Relaxed crystal structures

Rb2Ni2F9 (Pm-3m), relaxed in r2SCAN+U:
{"group": "Pm-3m", "cell": {"a": 7.48}, "sites": [["Ni", "1a", 0, 0, 0], ["Ni", "3d", 0.5, 0, 0], ["Rb", "3c", 0, 0.5, 0.5], ["Rb", "1b", 0.5, 0.5, 0.5], ["F", "6e", 0.2621, 0, 0], ["F", "12j", 0.5, 0.1688, 0.1688]]}

K6Ni5F24 (R-3m), relaxed in r2SCAN+U:
{"group": "R-3m", "cell": {"a": 11.238, "c": 13.35}, "sites": [["K", "18h", 0.1577, 0.8423, 0.5793], ["Ni", "3a", 0, 0, 0], ["Ni", "3b", 0, 0, 0.5], ["Ni", "9d", 0.5, 0, 0.5], ["F", "18h", 0.0749, 0.9251, 0.4243], ["F", "18h", 0.0888, 0.9112, 0.9139], ["F", "36i", 0.0193, 0.2632, 0.7569]]}

SrNiF6 (R-3), relaxed in r2SCAN+U:
{"group": "R-3", "cell": {"a": 5.109, "c": 14.232}, "sites": [["Ni", "3a", 0, 0, 0], ["Sr", "3b", 0, 0, 0.5], ["F", "18f", 0.308, 0.2462, 0.0724]]}

Ba5Ni5F29 (P1), relaxed in r2SCAN+U:
{"group": "P1", "cell": {"a": 9.035, "b": 9.247, "c": 7.647, "alpha": 109.4, "beta": 64.55, "gamma": 97.83}, "sites": [["Ni", "1a", 0, 0, 0], ["Ni", "1a", 0.2018, 0.6188, 0.1886], ["Ni", "1a", 0.4005, 0.1771, 0.3594], ["Ni", "1a", 0.5462, 0.7939, 0.6481], ["Ni", "1a", 0.7876, 0.3868, 0.7847], ["Ba", "1a", -0.053, -0.0145, 0.5393], ["Ba", "1a", 0.1983, 0.5507, 0.6291], ["Ba", "1a", 0.3599, 0.2247, 0.9352], ["Ba", "1a", 0.6066, 0.8169, 0.1483], ["Ba", "1a", 0.7743, 0.4309, 0.3308], ["F", "1a", 0.1722, 0.9777, 0.0411], ["F", "1a", 0.8287, 0.0234, 0.9555], ["F", "1a", 0.0072, 0.2015, 1.1128], ["F", "1a", 0.991, 0.7996, -0.1157], ["F", "1a", 0.1313, 1.0285, 0.7656], ["F", "1a", 0.3822, 0.5638, 0.1916], ["F", "1a", 0.0184, 0.67, 0.1949], ["F", "1a", 0.3141, 0.7642, 0.0851], ["F", "1a", 0.1002, 0.4657, 0.2892], ["F", "1a", 0.1437, 0.7431, 0.4422], ["F", "1a", 0.2484, 0.4903, 0.9418], ["F", "1a", 0.5913, 0.1518, 0.3598], ["F", "1a", 0.2096, 0.21, 0.3622], ["F", "1a", 0.4708, 0.3524, 0.2997], ["F", "1a", 0.3299, 0.0047, 0.4149], ["F", "1a", 0.3266, 0.2826, 0.621], ["F", "1a", 0.4744, 0.0689, 0.098], ["F", "1a", 0.6905, 0.7988, 0.7534], ["F", "1a", 0.3919, 0.7935, 0.5625], ["F", "1a", 0.8641, 0.9743, 0.2389], ["F", "1a", 0.4987, 0.5976, 0.6386], ["F", "1a", 0.5825, 0.9927, 0.6682], ["F", "1a", 0.7119, 0.7278, 0.3772], ["F", "1a", 0.9709, 0.3575, 0.8024], ["F", "1a", 0.606, 0.411, 0.7626], ["F", "1a", 0.8768, 0.5394, 0.68], ["F", "1a", 0.6981, 0.2343, 0.8836], ["F", "1a", 0.7206, 0.5183, 0.035], ["F", "1a", 0.8585, 0.2571, 0.5339]]}

Ba5Ni5F29 (P1), relaxed in r2SCAN+U:
{"group": "P1", "cell": {"a": 9.608, "b": 9.688, "c": 8.066, "alpha": 112.74, "beta": 66.17, "gamma": 100.24}, "sites": [["Ni", "1a", 0, 0, 0], ["Ni", "1a", 0.1795, 0.5849, 0.1984], ["Ni", "1a", 0.3831, 0.191, 0.4039], ["Ni", "1a", 0.5859, 0.7959, 0.6076], ["Ni", "1a", 0.7769, 0.3984, 0.8207], ["Ba", "1a", 0.0686, 0.3004, 0.3843], ["Ba", "1a", 0.2872, 0.8769, 0.531], ["Ba", "1a", 0.4788, 0.4889, 0.7541], ["Ba", "1a", 0.6909, 0.0883, 0.9621], ["Ba", "1a", 0.8816, 0.7062, 0.1549], ["F", "1a", 0.8045, 0.9026, 0.0481], ["F", "1a", 0.9238, 0.1836, 0.1261], ["F", "1a", 0.1029, 0.8301, 0.8684], ["F", "1a", 0.0131, 1.0028, 0.2165], ["F", "1a", 1.0136, 0.0109, 0.778], ["F", "1a", 0.3648, 0.6696, 0.1469], ["F", "1a", -0.0055, 0.5028, 0.2535], ["F", "1a", 0.0992, 0.7655, 0.3226], ["F", "1a", 0.2595, 0.4045, 0.0746], ["F", "1a", 0.1825, 0.5858, 0.4184], ["F", "1a", 0.1773, 0.5853, 0.9802], ["F", "1a", 0.5647, 0.2818, 0.3604], ["F", "1a", 0.2015, 0.0998, 0.4484], ["F", "1a", 0.2945, 0.3675, 0.5379], ["F", "1a", 0.4711, 0.0144, 0.2704], ["F", "1a", 0.3848, 0.1834, 0.6203], ["F", "1a", 0.3796, 0.1976, 0.189], ["F", "1a", 0.7649, 0.8919, 0.5695], ["F", "1a", 0.4069, 0.6984, 0.6434], ["F", "1a", 0.4913, 0.9693, 0.7388], ["F", "1a", 0.6787, 0.6219, 0.477], ["F", "1a", 0.5839, 0.7901, 0.8255], ["F", "1a", 0.5871, 0.8009, 0.3886], ["F", "1a", 0.9575, 0.4926, 0.7733], ["F", "1a", 0.5972, 0.3039, 0.8651], ["F", "1a", 0.6863, 0.5729, 0.9453], ["F", "1a", 0.8685, 0.2229, 0.6941], ["F", "1a", 0.7796, 0.3994, 0.0389], ["F", "1a", 0.7748, 0.3966, 0.5998]]}

Ra5Ni5F29 (P1), relaxed in r2SCAN+U:
{"group": "P1", "cell": {"a": 9.864, "b": 9.94, "c": 8.275, "alpha": 112.72, "beta": 66.18, "gamma": 100.16}, "sites": [["Ni", "1a", 0, 0, 0], ["Ni", "1a", 0.1822, 0.5865, 0.1981], ["Ni", "1a", 0.3853, 0.1927, 0.4038], ["Ni", "1a", 0.5882, 0.7973, 0.6077], ["Ni", "1a", 0.7795, 0.3994, 0.8199], ["Ra", "1a", 0.0713, 0.3009, 0.3821], ["Ra", "1a", 0.2887, 0.8791, 0.5324], ["Ra", "1a", 0.481, 0.4904, 0.754], ["Ra", "1a", 0.6925, 0.0897, 0.9618], ["Ra", "1a", 0.8833, 0.7065, 0.1549], ["F", "1a", 0.8094, 0.9054, 0.0478], ["F", "1a", 0.927, 0.1798, 0.1226], ["F", "1a", 0.1008, 0.8344, 0.8713], ["F", "1a", 0.0149, 0.0031, 0.2103], ["F", "1a", 0.0134, 0.0113, 0.7836], ["F", "1a", 0.3623, 0.6701, 0.1489], ["F", "1a", 1.0023, 0.5051, 0.2504], ["F", "1a", 0.1028, 0.7623, 0.32], ["F", "1a", 0.2616, 0.4111, 0.0771], ["F", "1a", 0.1849, 0.5872, 0.4126], ["F", "1a", 0.18, 0.5872, 0.9854], ["F", "1a", 0.5622, 0.2814, 0.3617], ["F", "1a", 0.2083, 0.1036, 0.447], ["F", "1a", 0.2987, 0.3648, 0.534], ["F", "1a", 0.4713, 0.0205, 0.2743], ["F", "1a", 0.3868, 0.1856, 0.615], ["F", "1a", 0.3822, 0.199, 0.1939], ["F", "1a", 0.763, 0.8898, 0.5694], ["F", "1a", 0.4129, 0.7036, 0.6442], ["F", "1a", 0.4971, 0.9671, 0.7353], ["F", "1a", 0.6778, 0.627, 0.4804], ["F", "1a", 0.5866, 0.7916, 0.8201], ["F", "1a", 0.5888, 0.8022, 0.3944], ["F", "1a", 0.9557, 0.4907, 0.7736], ["F", "1a", 0.6041, 0.3077, 0.8636], ["F", "1a", 0.6912, 0.57, 0.9417], ["F", "1a", 0.8687, 0.2282, 0.6962], ["F", "1a", 0.7822, 0.4002, 0.0327], ["F", "1a", 0.7774, 0.3982, 0.6047]]}

Ra5Ni5F29 (P1), relaxed in r2SCAN+U:
{"group": "P1", "cell": {"a": 8.781, "b": 10.346, "c": 7.388, "alpha": 68.27, "beta": 90.56, "gamma": 114.14}, "sites": [["Ni", "1a", 0, 0, 0], ["Ni", "1a", 0.3974, 0.2077, 0.4024], ["Ni", "1a", 0.8022, 0.4008, 0.8126], ["Ni", "1a", 0.2016, 0.6031, 0.2046], ["Ni", "1a", 0.6035, 0.8116, 0.5992], ["Ra", "1a", 0.313, 0.415, 0.7923], ["Ra", "1a", 0.7081, 0.613, 0.1952], ["Ra", "1a", 0.0959, 0.8031, 0.6071], ["Ra", "1a", 0.4973, 0.0024, 0.0097], ["Ra", "1a", 0.895, 0.2103, 0.4244], ["F", "1a", 0.9547, 0.8597, 0.8752], ["F", "1a", 0.0056, 0.1649, 0.7951], ["F", "1a", 1.0017, 0.8574, 0.23], ["F", "1a", 0.2269, 0.0924, 0.9477], ["F", "1a", 0.778, 0.9319, 0.0779], ["F", "1a", 0.4421, 0.3397, 0.5181], ["F", "1a", 0.3543, 0.0755, 0.2886], ["F", "1a", 0.3988, 0.3543, 0.1786], ["F", "1a", 0.3944, 0.0608, 0.627], ["F", "1a", 0.6192, 0.28, 0.3334], ["F", "1a", 0.1741, 0.1357, 0.4659], ["F", "1a", 0.8508, 0.5303, 0.9309], ["F", "1a", 0.7504, 0.2699, 0.6942], ["F", "1a", 0.7923, 0.5463, 0.5954], ["F", "1a", 0.8118, 0.2541, 0.0304], ["F", "1a", 0.0222, 0.4765, 0.7274], ["F", "1a", 0.5822, 0.3262, 0.8952], ["F", "1a", 0.2504, 0.7328, 0.3241], ["F", "1a", 0.1516, 0.4711, 0.0877], ["F", "1a", 0.1991, 0.751, 0.9863], ["F", "1a", 0.2044, 0.4556, 0.4243], ["F", "1a", 0.4215, 0.6752, 0.1254], ["F", "1a", 0.9811, 0.5317, 0.2845], ["F", "1a", 0.6464, 0.9365, 0.7254], ["F", "1a", 0.5592, 0.6853, 0.4749], ["F", "1a", 0.5963, 0.9609, 0.386], ["F", "1a", 0.611, 0.6621, 0.8132], ["F", "1a", 0.8244, 0.8919, 0.5153], ["F", "1a", 0.3823, 0.7331, 0.6803]]}

Ra5Ni5F29 (P1), relaxed in r2SCAN+U:
{"group": "P1", "cell": {"a": 9.299, "b": 9.46, "c": 7.728, "alpha": 110.32, "beta": 63.79, "gamma": 98.45}, "sites": [["Ni", "1a", 0, 0, 0], ["Ni", "1a", 0.2071, 0.6134, 0.1855], ["Ni", "1a", 0.4005, 0.1741, 0.3536], ["Ni", "1a", 0.5642, 0.7915, 0.6311], ["Ni", "1a", 0.7913, 0.3864, 0.7816], ["Ra", "1a", 0.9654, 0.9837, 0.5172], ["Ra", "1a", 0.2016, 0.5571, 0.6372], ["Ra", "1a", 0.3699, 0.2152, 0.9183], ["Ra", "1a", 0.6117, 0.8127, 0.136], ["Ra", "1a", 0.7827, 0.4224, 0.3134], ["F", "1a", 0.1577, 0.9683, 0.0518], ["F", "1a", 0.8417, 0.033, 0.9486], ["F", "1a", 0.0212, 0.1975, 0.1037], ["F", "1a", 0.9782, 0.8032, 0.8934], ["F", "1a", 0.1405, 0.0138, 0.7622], ["F", "1a", 0.3828, 0.5594, 0.1852], ["F", "1a", 0.0286, 0.664, 0.1922], ["F", "1a", 0.3154, 0.7553, 0.08], ["F", "1a", 0.1052, 0.4665, 0.2894], ["F", "1a", 0.1537, 0.7396, 0.437], ["F", "1a", 0.253, 0.4844, 0.9392], ["F", "1a", 0.5814, 0.1499, 0.3647], ["F", "1a", 0.2186, 0.205, 0.3475], ["F", "1a", 0.4732, 0.345, 0.2948], ["F", "1a", 0.3266, 0.0057, 0.4092], ["F", "1a", 0.3194, 0.2794, 0.6155], ["F", "1a", 0.4809, 0.0653, 0.0916], ["F", "1a", 0.7055, 0.7975, 0.7331], ["F", "1a", 0.4094, 0.7937, 0.5552], ["F", "1a", 0.856, 0.9885, 0.2412], ["F", "1a", 0.5112, 0.6016, 0.6318], ["F", "1a", 0.6014, 0.9857, 0.6495], ["F", "1a", 0.7249, 0.723, 0.3593], ["F", "1a", 0.9629, 0.3674, 0.819], ["F", "1a", 0.6206, 0.4024, 0.7429], ["F", "1a", 0.8757, 0.5436, 0.6947], ["F", "1a", 0.7065, 0.2301, 0.8656], ["F", "1a", 0.7059, 0.5092, 0.0361], ["F", "1a", 0.88, 0.2656, 0.5269]]}
